Relaxed point defects in NaBa4B3N6 (Im-3m)

Each is one defect in a periodic cell, named by the atoms that it adds and removes. Nearby atoms may have rearranged, and its site needn't be the most stable one. Unless it was free, the lattice is the bulk crystal's, which may come from another functional.

One N vacancy (B12Ba16N23Na4, charge -3), relaxed in r2SCAN:
55
Lattice="-7.913 -7.913 0 -7.913 0 -7.913 0 -7.913 -7.913" pbc="T T T"
N -11.758 -11.728 -14.466
Ba -13.768 -13.782 -14.013
Ba -9.669 -10.014 -13.727
N -7.757 -7.934 -13.167
N -14.543 -11.776 -11.96
N -11.757 -9.274 -12.01
Na -11.81 -11.85 -11.892
N -11.947 -14.467 -11.841
N -9.218 -11.954 -11.8
B -7.893 -7.91 -11.828
B -3.946 -7.9 -11.805
N -8.015 -7.896 -10.484
Ba -5.981 -9.9 -10.002
Ba -6.082 -5.838 -9.984
Ba -9.911 -13.837 -9.897
Ba -13.762 -9.728 -9.949
Ba -10.138 -6.039 -9.785
Ba -10.101 -9.757 -9.686
N -11.942 -11.901 -9.274
B -12.066 -7.681 -8.145
N -5.266 -7.819 -8.005
N -7.981 -13.172 -7.921
B -7.916 -11.825 -7.935
B -3.935 -11.815 -7.901
N -7.844 -10.48 -7.924
N -2.578 -7.971 -7.86
Na -7.71 -7.918 -7.904
B -3.922 -7.894 -7.933
Na -0.113 -7.937 -7.892
N -8.018 -5.341 -7.924
B -7.893 -3.997 -7.912
B -3.946 -4.023 -7.928
N -7.755 -2.657 -7.889
N -11.135 -8.407 -7.416
N -3.87 -4.058 -6.587
Ba -10.1 -6.129 -6.064
Ba -5.575 -1.798 -6.12
Ba -5.768 -9.842 -5.987
Ba -9.745 -9.962 -5.873
Ba -5.976 -5.817 -5.931
Ba -1.952 -5.981 -5.844
N -7.845 -7.9 -5.345
N -4.017 -6.579 -4.122
B -7.916 -7.892 -4
B -3.933 -7.924 -4.002
B -7.876 -3.964 -3.954
Na -3.97 -3.952 -3.959
N -6.533 -3.863 -4.046
B -0.054 -3.975 -3.94
N -3.867 -1.329 -3.855
N -1.395 -4.089 -3.827
N -7.983 -7.908 -2.654
Ba -5.829 -6.018 -1.891
Ba -1.948 -2.073 -1.921
N -4.022 -3.792 -1.333

One N vacancy (B12Ba16N23Na4, charge +1), relaxed in r2SCAN:
55
Lattice="-7.913 -7.913 0 -7.913 0 -7.913 0 -7.913 -7.913" pbc="T T T"
B -11.867 -11.871 -15.814
N -11.868 -11.865 -14.466
Ba -13.857 -13.794 -13.791
Ba -9.897 -9.894 -13.843
N -7.858 -7.92 -13.252
B -11.868 -15.814 -11.871
N -11.869 -14.465 -11.864
N -14.507 -11.87 -11.871
Na -11.858 -11.868 -11.87
N -9.215 -11.87 -11.869
N -11.868 -9.273 -11.874
B -11.867 -7.924 -11.867
B -7.892 -7.914 -11.902
N -7.925 -7.909 -10.553
Ba -9.894 -13.846 -9.895
Ba -13.854 -9.943 -9.944
Ba -9.881 -9.918 -9.922
Ba -5.921 -9.884 -9.887
Ba -9.878 -5.911 -9.92
Ba -5.923 -5.939 -9.889
N -11.867 -11.873 -9.274
N -7.861 -13.246 -7.921
B -11.866 -11.866 -7.926
B -7.895 -11.895 -7.915
N -7.927 -10.546 -7.91
B -11.971 -7.911 -7.913
N -10.678 -7.913 -7.915
Na -7.875 -7.912 -7.913
N -5.318 -7.912 -7.913
B -3.97 -7.913 -7.913
N -2.624 -7.915 -7.914
Na -0.163 -7.912 -7.913
N -7.925 -5.278 -7.918
B -7.894 -3.928 -7.912
N -7.861 -2.578 -7.907
N -3.952 -3.951 -6.578
Ba -9.879 -9.916 -5.904
Ba -5.92 -9.881 -5.943
Ba -9.878 -5.903 -5.905
Ba -5.923 -5.943 -5.936
Ba -1.989 -5.934 -5.93
Ba -5.922 -2.024 -5.882
N -7.925 -7.916 -5.273
N -3.953 -6.575 -3.952
B -7.871 -3.956 -3.956
N -6.518 -3.955 -3.956
Na -3.941 -3.955 -3.957
N -1.375 -3.957 -3.957
B -0.028 -3.957 -3.957
N -3.954 -1.337 -3.96
B -7.893 -7.911 -3.924
N -7.86 -7.906 -2.574
Ba -5.919 -5.885 -2.035
Ba -1.99 -1.976 -1.985
N -3.953 -3.96 -1.336

One N vacancy (B12Ba16N23Na4, charge -1), relaxed in r2SCAN:
55
Lattice="-7.913 -7.913 0 -7.913 0 -7.913 0 -7.913 -7.913" pbc="T T T"
N -11.811 -11.743 -14.452
Ba -13.826 -13.785 -13.919
Ba -9.743 -9.988 -13.832
N -7.799 -7.99 -13.188
N -9.225 -11.975 -11.864
Na -11.838 -11.867 -11.889
N -14.522 -11.746 -11.885
N -11.755 -9.244 -11.901
B -11.852 -7.901 -11.851
N -11.949 -14.475 -11.846
B -7.896 -7.918 -11.845
N -7.991 -7.854 -10.499
Ba -5.877 -9.795 -9.99
Ba -9.948 -13.886 -9.886
Ba -9.874 -9.924 -9.863
Ba -13.696 -9.795 -9.892
Ba -6.038 -5.841 -9.919
Ba -10.055 -5.983 -9.739
N -11.887 -11.926 -9.279
N -7.811 -10.497 -7.962
N -7.777 -2.64 -7.958
N -7.999 -13.184 -7.868
B -7.905 -11.84 -7.916
B -3.934 -11.754 -7.889
N -11.136 -8.438 -7.872
N -2.582 -7.981 -7.878
Na -7.73 -7.926 -7.917
B -3.928 -7.903 -7.912
Na -0.103 -7.926 -7.907
N -5.273 -7.823 -7.946
B -12.152 -7.57 -7.926
N -8.01 -5.326 -7.871
B -3.937 -4.053 -7.932
B -7.896 -3.983 -7.914
N -3.909 -4.1 -6.586
Ba -5.716 -1.918 -6.076
Ba -9.827 -10.004 -5.988
Ba -5.826 -9.835 -5.954
Ba -10.025 -6.071 -5.991
Ba -5.988 -5.887 -5.893
Ba -1.981 -6.027 -5.832
N -7.93 -7.962 -5.336
B -11.855 -7.905 -3.974
B -7.905 -7.908 -3.987
B -7.881 -3.964 -3.974
N -6.533 -3.858 -4.001
N -3.846 -1.335 -4.018
N -4.039 -6.559 -3.886
N -1.383 -4.062 -3.884
Na -3.942 -3.962 -3.946
B -0.036 -3.954 -3.935
N -7.877 -7.861 -2.639
Ba -1.901 -2.025 -2.016
Ba -5.958 -5.824 -1.866
N -3.965 -3.766 -1.323

One Na vacancy (B12Ba16N24Na3, charge -1), relaxed in r2SCAN:
55
Lattice="-7.913 -7.913 0 -7.913 0 -7.913 0 -7.913 -7.913" pbc="T T T"
N -11.853 -11.867 -14.481
Ba -13.887 -13.9 -13.903
Ba -9.83 -9.834 -13.907
N -7.901 -7.924 -13.1
N -11.865 -14.477 -11.861
N -14.479 -11.868 -11.882
Na -11.859 -11.869 -11.873
N -9.262 -11.866 -11.861
N -11.868 -9.26 -11.881
B -7.913 -7.911 -11.757
N -7.924 -7.898 -10.416
Ba -9.902 -9.889 -9.888
Ba -5.941 -9.89 -9.908
Ba -13.898 -9.835 -9.854
Ba -9.907 -5.923 -9.888
Ba -5.932 -5.925 -9.906
Ba -9.843 -13.904 -9.821
N -11.877 -11.87 -9.262
N -7.912 -13.102 -7.916
B -11.87 -11.868 -7.915
B -7.913 -11.758 -7.912
N -7.913 -10.417 -7.908
N -13.098 -7.915 -7.926
B -11.755 -7.914 -7.913
N -10.414 -7.912 -7.9
Na -7.913 -7.913 -7.915
N -5.412 -7.916 -7.928
B -4.07 -7.914 -7.916
N -2.727 -7.913 -7.903
N -7.913 -5.407 -7.919
B -7.914 -4.066 -7.915
N -7.915 -2.722 -7.911
N -3.95 -3.953 -6.568
Ba -1.924 -5.985 -5.977
Ba -5.985 -1.921 -6.003
Ba -9.887 -9.9 -5.925
Ba -5.922 -9.899 -5.944
Ba -9.884 -5.929 -5.928
Ba -5.926 -5.935 -5.939
N -7.905 -7.929 -5.413
B -7.914 -7.917 -4.073
B -7.914 -11.868 -3.959
B -11.87 -7.912 -3.959
B -3.957 -7.913 -3.959
N -3.958 -6.565 -3.95
B -7.913 -3.955 -3.959
N -6.565 -3.956 -3.969
Na -3.967 -3.955 -3.96
N -3.961 -1.347 -3.97
N -1.348 -3.955 -3.949
N -7.926 -7.904 -2.73
Ba -5.998 -5.994 -1.926
Ba -1.94 -1.923 -1.928
N -3.97 -3.955 -1.349
B -3.955 -3.955 -0.002

One Ba vacancy (B12Ba15N24Na4, charge -2), loosely relaxed in r2SCAN:
55
Lattice="-7.913 -7.913 0 -7.913 0 -7.913 0 -7.913 -7.913" pbc="T T T"
Na -15.717 -15.711 -15.714
N -11.752 -11.763 -14.535
Ba -9.886 -9.893 -13.856
N -8.025 -8.026 -13.171
Na -11.971 -11.99 -11.994
N -9.257 -11.9 -11.9
N -11.899 -9.27 -11.913
N -11.756 -14.532 -11.767
N -14.537 -11.757 -11.759
B -7.964 -7.965 -11.838
N -7.926 -7.93 -10.488
Ba -5.963 -5.962 -10.103
Ba -9.884 -13.85 -9.886
Ba -13.846 -9.893 -9.899
Ba -9.911 -9.925 -9.923
Ba -5.936 -9.889 -9.896
Ba -9.884 -5.938 -9.896
N -11.9 -11.91 -9.269
N -8.031 -13.169 -8.026
B -7.968 -11.835 -7.968
N -13.155 -8.027 -8.032
B -11.822 -7.965 -7.969
N -7.929 -10.485 -7.936
N -10.472 -7.93 -7.931
Na -7.895 -7.895 -7.896
N -5.31 -7.919 -7.926
B -3.961 -7.901 -7.906
N -2.611 -7.892 -7.896
N -7.924 -5.301 -7.938
B -7.895 -3.953 -7.906
B -3.973 -3.973 -7.921
N -7.877 -2.603 -7.882
N -3.947 -3.939 -6.573
Ba -5.959 -10.097 -5.976
Ba -10.065 -5.96 -5.968
Ba -9.878 -9.897 -5.942
Ba -5.936 -5.938 -5.937
Ba -1.8 -5.916 -5.921
Ba -5.916 -1.771 -5.906
N -7.923 -7.935 -5.308
B -7.895 -7.902 -3.961
B -3.973 -7.92 -3.976
B -7.907 -3.973 -3.976
Na -3.978 -3.978 -3.977
N -6.558 -3.949 -3.954
N -3.947 -6.572 -3.941
N -1.394 -3.946 -3.946
B -0.044 -3.909 -3.91
N -3.936 -1.39 -3.948
B -3.901 -0.04 -3.913
N -7.881 -7.877 -2.612
Ba -1.943 -1.95 -1.953
Ba -5.917 -5.908 -1.776
N -3.938 -3.943 -1.392
B -3.9 -3.909 -0.042

One B vacancy (B11Ba16N24Na4, charge -3), loosely relaxed in r2SCAN:
55
Lattice="-7.913 -7.913 0 -7.913 0 -7.913 0 -7.913 -7.913" pbc="T T T"
N -11.763 -11.864 -14.49
Ba -9.905 -9.845 -13.897
Ba -13.843 -13.7 -13.697
N -7.917 -7.924 -13.191
N -11.752 -14.489 -11.867
N -14.06 -11.877 -11.861
Na -11.693 -11.871 -11.871
N -9.257 -11.868 -11.877
N -11.763 -9.251 -11.875
B -7.912 -7.927 -11.848
N -7.908 -7.92 -10.501
Ba -13.838 -10.043 -10.033
Ba -9.824 -5.787 -10.042
Ba -5.982 -5.794 -10.028
Ba -9.889 -13.889 -9.852
Ba -9.909 -9.851 -9.856
Ba -5.914 -9.853 -9.844
N -11.751 -11.875 -9.25
N -7.908 -13.192 -7.924
B -7.912 -11.848 -7.926
N -7.916 -10.501 -7.918
N -13.285 -7.919 -7.91
B -11.938 -7.914 -7.915
N -10.592 -7.909 -7.922
Na -7.909 -7.912 -7.916
N -5.233 -7.917 -7.907
B -3.887 -7.912 -7.913
N -2.539 -7.908 -7.918
N -7.91 -5.325 -7.91
B -7.913 -3.977 -7.903
B -3.956 -3.956 -7.914
N -7.916 -2.634 -7.904
N -4.074 -3.95 -6.577
Ba -9.908 -5.974 -5.982
Ba -5.917 -5.976 -5.973
Ba -5.934 -1.94 -5.975
Ba -9.843 -10.032 -5.799
Ba -6.001 -10.037 -5.787
Ba -1.987 -5.783 -5.797
N -7.917 -7.905 -5.326
B -11.869 -7.913 -3.958
B -7.912 -7.899 -3.979
B -3.955 -7.913 -3.957
N -4.061 -6.575 -3.952
B -7.912 -3.956 -3.957
N -6.567 -3.957 -3.95
Na -4.13 -3.956 -3.96
N -1.763 -3.951 -3.967
N -4.072 -1.337 -3.961
N -7.907 -7.902 -2.636
Ba -1.98 -2.124 -2.131
Ba -5.921 -5.981 -1.933
N -4.062 -3.963 -1.339
Na -7.911 -7.915 -0.005
B -3.956 -3.957 -0.001

One interstitial Na atom (B12Ba16N24Na5, charge +1), loosely relaxed in r2SCAN:
57
Lattice="-7.913 -7.913 0 -7.913 0 -7.913 0 -7.913 -7.913" pbc="T T T"
N -11.883 -11.966 -14.492
Ba -9.683 -10.467 -14.06
Ba -13.846 -13.883 -13.834
N -8.085 -7.937 -13.264
N -11.888 -14.484 -11.852
N -14.461 -11.879 -11.893
Na -11.886 -11.89 -11.854
N -11.866 -9.247 -11.88
B -7.973 -7.92 -11.916
N -9.257 -11.964 -11.843
B -3.976 -7.916 -11.849
N -7.884 -7.902 -10.573
Ba -9.906 -13.89 -9.901
Ba -13.834 -9.876 -9.896
Ba -9.871 -9.904 -9.92
Ba -5.929 -9.892 -9.896
Ba -9.869 -5.926 -9.919
Ba -5.936 -5.923 -9.89
N -11.847 -11.885 -9.266
N -7.819 -13.147 -8.014
B -7.854 -11.8 -7.973
N -10.53 -7.911 -7.971
B -7.844 -4.033 -7.982
N -7.796 -2.687 -8.016
B -11.876 -11.819 -7.925
N -7.938 -10.464 -7.881
N -13.225 -7.907 -7.904
B -11.879 -7.909 -7.945
Na -7.88 -7.917 -7.946
N -5.26 -7.911 -7.941
B -3.916 -7.909 -7.86
Na -0.029 -7.91 -7.889
N -7.954 -5.366 -7.885
B -11.877 -4.012 -7.929
N -2.567 -7.903 -7.759
N -3.968 -3.854 -6.575
Ba -1.78 -5.395 -6.113
Ba -5.897 -9.9 -5.963
Ba -5.904 -5.923 -5.958
Ba -9.891 -9.76 -5.924
Ba -9.912 -6.083 -5.925
Ba -5.921 -1.939 -5.922
Na -2.502 -7.937 -5.438
N -7.857 -7.922 -5.295
B -7.889 -11.81 -3.952
N -3.947 -6.567 -3.96
N -6.565 -3.946 -3.985
N -3.961 -1.349 -3.95
B -7.884 -7.916 -3.946
B -4.05 -7.907 -3.863
B -7.906 -4.007 -3.944
Na -3.974 -3.933 -3.938
N -1.325 -3.844 -3.949
N -7.926 -7.908 -2.601
Ba -5.936 -5.94 -1.984
Ba -1.986 -1.951 -1.982
N -3.93 -3.953 -1.357

One interstitial Ba atom (B12Ba17N24Na4, charge +2), loosely relaxed in r2SCAN:
57
Lattice="-7.913 -7.913 0 -7.913 0 -7.913 0 -7.913 -7.913" pbc="T T T"
N -11.899 -11.925 -14.483
Ba -9.537 -10.924 -14.159
Ba -13.792 -13.864 -13.859
Ba -10.349 -8.068 -13.38
N -7.79 -7.906 -13.226
N -14.462 -11.91 -11.89
B -7.832 -7.902 -11.871
N -11.922 -14.483 -11.812
Na -11.91 -11.873 -11.817
N -9.262 -11.917 -11.778
B -7.91 -11.883 -11.811
B -15.799 -11.827 -11.838
B -4.014 -7.915 -11.806
N -12.048 -9.192 -11.706
N -7.961 -7.9 -10.539
Ba -9.903 -13.859 -9.912
Ba -13.867 -9.91 -9.891
Ba -5.947 -9.883 -9.898
Ba -9.912 -5.892 -9.859
Ba -5.934 -5.932 -9.901
Ba -9.927 -9.917 -9.839
N -11.878 -11.909 -9.248
N -7.721 -2.739 -8.083
N -7.782 -13.114 -8.036
B -7.836 -11.774 -7.989
B -3.957 -7.901 -7.998
N -2.601 -7.893 -8.019
B -7.777 -4.075 -8.036
B -3.998 -11.886 -7.922
B -11.891 -11.84 -7.911
N -13.234 -7.896 -7.939
B -11.892 -7.906 -7.944
N -10.542 -7.916 -7.918
Na -7.9 -7.912 -7.923
N -5.291 -7.91 -7.893
N -7.998 -10.454 -7.825
N -8.023 -5.37 -7.796
N -3.951 -3.868 -6.56
Ba -1.702 -5.146 -6.158
Ba -5.964 -9.924 -5.93
Ba -9.935 -9.708 -5.853
Ba -5.937 -5.897 -5.93
Ba -5.869 -1.938 -5.945
Ba -9.969 -6.234 -5.832
N -7.861 -7.92 -5.286
N -6.575 -3.914 -3.992
B -7.875 -7.908 -3.935
N -4.028 -6.547 -3.866
Na -3.993 -3.944 -3.918
N -1.322 -3.846 -3.922
N -3.987 -1.346 -3.919
B -4.239 -7.861 -3.671
N -7.919 -7.894 -2.594
Ba -5.958 -5.894 -1.978
Ba -1.987 -1.949 -2.006
N -3.959 -3.918 -1.346
Na -7.848 -7.89 -0.064

N in place of one B atom (B11Ba16N25Na4, charge +2), loosely relaxed in r2SCAN:
56
Lattice="-7.913 -7.913 0 -7.913 0 -7.913 0 -7.913 -7.913" pbc="T T T"
N -11.881 -11.866 -14.475
Ba -13.779 -13.944 -13.944
Ba -9.857 -9.905 -13.836
N -7.913 -7.871 -13.229
N -11.88 -14.475 -11.865
N -14.641 -11.872 -11.871
Na -11.732 -11.871 -11.869
N -9.258 -11.871 -11.869
N -11.877 -9.264 -11.873
B -7.912 -7.862 -11.879
N -7.912 -7.858 -10.53
Ba -9.852 -13.838 -9.901
Ba -9.851 -9.904 -9.901
Ba -5.973 -9.905 -9.901
Ba -13.776 -9.79 -9.793
Ba -9.958 -6.028 -9.8
Ba -5.869 -6.026 -9.802
N -11.881 -11.874 -9.263
N -7.913 -5.297 -7.965
B -7.913 -3.948 -7.962
N -7.912 -2.597 -7.953
N -7.913 -13.229 -7.872
B -7.913 -11.879 -7.864
N -7.912 -10.529 -7.861
N -13.182 -7.914 -7.914
B -11.839 -7.913 -7.914
N -10.492 -7.913 -7.914
Na -7.911 -7.911 -7.913
N -5.333 -7.913 -7.913
B -3.986 -7.913 -7.913
N -2.644 -7.914 -7.913
B -3.957 -3.957 -7.912
Na -7.912 -0.003 -7.91
N -3.946 -3.953 -6.562
Ba -9.953 -9.8 -6.026
Ba -5.87 -9.8 -6.027
Ba -2.047 -6.033 -6.033
Ba -9.851 -5.923 -5.923
Ba -5.975 -5.923 -5.92
Ba -5.969 -1.99 -5.924
N -7.913 -7.967 -5.296
B -3.956 -7.913 -3.956
N -3.948 -6.562 -3.953
B -7.913 -3.957 -3.956
N -6.568 -3.957 -3.957
Na -4.094 -3.957 -3.954
N -1.185 -3.955 -3.953
N 0 -3.957 -3.956
N -3.947 -1.352 -3.96
B -3.957 0 -3.956
B -7.913 -7.965 -3.947
N -7.913 -7.957 -2.597
Ba -5.974 -5.924 -1.989
Ba -2.048 -1.88 -1.882
N -3.944 -3.96 -1.351
B -3.956 -3.957 0

Na in place of one Ba atom (B12Ba15N24Na5, charge -1), relaxed in r2SCAN:
56
Lattice="-7.913 -7.913 0 -7.913 0 -7.913 0 -7.913 -7.913" pbc="T T T"
Na -15.742 -15.745 -15.747
N -11.859 -11.864 -14.491
Na -13.847 -13.846 -13.848
Ba -9.891 -9.897 -13.845
N -7.909 -7.911 -13.221
Na -11.947 -11.948 -11.96
N -11.868 -14.484 -11.879
N -14.494 -11.861 -11.874
N -9.256 -11.887 -11.89
N -11.886 -9.264 -11.899
B -7.914 -7.915 -11.878
N -7.932 -7.931 -10.529
Ba -5.956 -5.959 -10.011
Ba -9.891 -13.848 -9.9
Ba -13.844 -9.893 -9.905
Ba -9.907 -9.913 -9.918
Ba -5.931 -9.894 -9.902
Ba -9.893 -5.934 -9.899
N -11.889 -11.894 -9.27
N -7.916 -13.212 -7.922
B -7.916 -11.869 -7.922
N -7.93 -10.519 -7.936
N -13.196 -7.924 -7.932
B -11.854 -7.921 -7.925
N -10.504 -7.933 -7.933
Na -7.901 -7.902 -7.912
N -5.306 -7.917 -7.928
B -3.958 -7.904 -7.912
N -2.608 -7.898 -7.903
N -7.919 -5.302 -7.937
B -7.901 -3.955 -7.914
B -3.964 -3.964 -7.921
N -7.89 -2.605 -7.896
N -3.946 -3.939 -6.574
Ba -5.944 -10.002 -5.963
Ba -9.991 -5.949 -5.958
Ba -9.889 -9.893 -5.937
Ba -5.93 -5.931 -5.94
Ba -1.88 -5.913 -5.922
Ba -5.906 -1.87 -5.916
N -7.915 -7.927 -5.313
B -11.863 -7.914 -3.963
B -7.901 -7.906 -3.966
B -3.965 -7.914 -3.972
N -3.949 -6.567 -3.95
B -7.906 -3.965 -3.973
Na -3.967 -3.969 -3.97
B -0.01 -3.951 -3.96
N -6.559 -3.95 -3.962
N -1.36 -3.94 -3.946
N -3.932 -1.351 -3.947
N -7.895 -7.891 -2.617
Ba -1.967 -1.967 -1.968
Ba -5.914 -5.906 -1.882
N -3.937 -3.941 -1.358
B -3.948 -3.953 -0.008

Ba in place of one Na atom (B12Ba17N24Na3, charge +1), loosely relaxed in r2SCAN:
56
Lattice="-7.913 -7.913 0 -7.913 0 -7.913 0 -7.913 -7.913" pbc="T T T"
N -11.866 -11.867 -14.485
Ba -13.789 -13.797 -13.789
Ba -9.946 -9.948 -13.794
N -7.908 -7.918 -13.145
N -11.866 -14.481 -11.87
N -14.476 -11.877 -11.885
Na -11.869 -11.876 -11.879
N -9.259 -11.871 -11.871
N -11.872 -9.264 -11.884
B -7.911 -7.913 -11.799
N -7.914 -7.907 -10.46
Ba -9.963 -13.784 -9.954
Ba -13.793 -9.946 -9.943
Ba -9.881 -9.874 -9.875
Ba -5.95 -9.874 -9.89
Ba -9.871 -5.953 -9.882
Ba -5.951 -5.956 -9.891
N -11.87 -11.881 -9.267
N -7.909 -13.138 -7.922
B -11.865 -11.874 -7.92
B -7.912 -11.792 -7.915
N -7.914 -10.452 -7.909
N -13.136 -7.914 -7.919
B -11.79 -7.913 -7.917
N -10.45 -7.911 -7.911
Na -7.912 -7.915 -7.924
N -5.375 -7.923 -7.924
B -4.035 -7.919 -7.92
N -2.689 -7.914 -7.915
N -7.91 -5.381 -7.926
B -7.913 -4.041 -7.918
N -7.916 -2.695 -7.911
Ba -7.904 -0.002 -7.904
N -3.947 -3.954 -6.573
Ba -9.869 -9.882 -5.956
Ba -5.946 -9.882 -5.964
Ba -5.949 -5.952 -5.959
Ba -9.855 -5.947 -5.962
Ba -2.029 -5.876 -5.87
Ba -5.88 -2.035 -5.884
N -7.909 -7.924 -5.382
B -7.911 -11.877 -3.969
B -7.912 -7.916 -4.042
B -3.955 -7.916 -3.964
N -3.952 -6.569 -3.957
B -7.911 -3.96 -3.962
N -6.564 -3.964 -3.965
Na -3.949 -3.963 -3.965
N -1.346 -3.961 -3.966
N -3.959 -1.351 -3.969
B -3.957 -0.003 -3.962
N -7.917 -7.907 -2.697
Ba -5.864 -5.883 -2.053
Ba -2.043 -2.034 -2.033
N -3.962 -3.967 -1.353
B -3.957 -3.959 -0.006

B in place of one N atom (B13Ba16N23Na4, charge -2), loosely relaxed in r2SCAN:
56
Lattice="-7.913 -7.913 0 -7.913 0 -7.913 0 -7.913 -7.913" pbc="T T T"
N -11.887 -11.797 -14.471
Ba -13.834 -13.858 -13.863
Ba -9.918 -9.905 -13.839
N -7.972 -7.923 -13.249
N -14.526 -11.868 -11.874
Na -11.864 -11.868 -11.87
N -9.258 -11.868 -11.868
N -11.888 -9.269 -11.94
B -7.931 -7.915 -11.905
N -11.891 -14.47 -11.8
B -3.982 -7.904 -11.82
N -7.89 -7.91 -10.562
Ba -9.927 -13.837 -9.897
Ba -13.831 -9.88 -9.882
Ba -5.969 -9.908 -9.91
Ba -5.995 -5.902 -9.918
Ba -9.958 -9.827 -9.822
Ba -10.009 -5.999 -9.827
N -11.891 -11.94 -9.271
N -7.975 -13.244 -7.925
B -7.932 -11.9 -7.915
B -3.982 -11.818 -7.905
N -7.888 -10.556 -7.909
B -12.942 -7.913 -7.917
B -11.402 -7.916 -7.909
N -10.023 -7.916 -7.908
Na -7.792 -7.912 -7.914
N -5.328 -7.912 -7.917
B -3.981 -7.913 -7.913
N -2.635 -7.914 -7.91
Na -0.059 -7.911 -7.914
N -7.89 -5.268 -7.918
B -3.98 -4.005 -7.924
B -7.931 -3.925 -7.913
N -7.97 -2.58 -7.904
N -3.973 -4.013 -6.577
Ba -10.002 -9.829 -5.999
Ba -9.953 -5.995 -6.002
Ba -5.955 -1.956 -5.955
Ba -5.984 -9.917 -5.916
Ba -5.965 -5.916 -5.923
Ba -1.98 -5.919 -5.92
N -7.884 -7.917 -5.266
B -3.982 -7.921 -4.007
N -3.978 -6.574 -4.018
B -7.912 -3.954 -3.959
N -6.562 -3.953 -3.961
Na -3.967 -3.956 -3.958
N -1.393 -3.957 -3.953
B -0.046 -3.956 -3.957
B -7.932 -7.912 -3.923
N -3.976 -1.338 -3.898
N -7.978 -7.904 -2.579
Ba -5.958 -5.952 -1.966
Ba -1.983 -1.992 -1.989
N -3.98 -3.895 -1.339
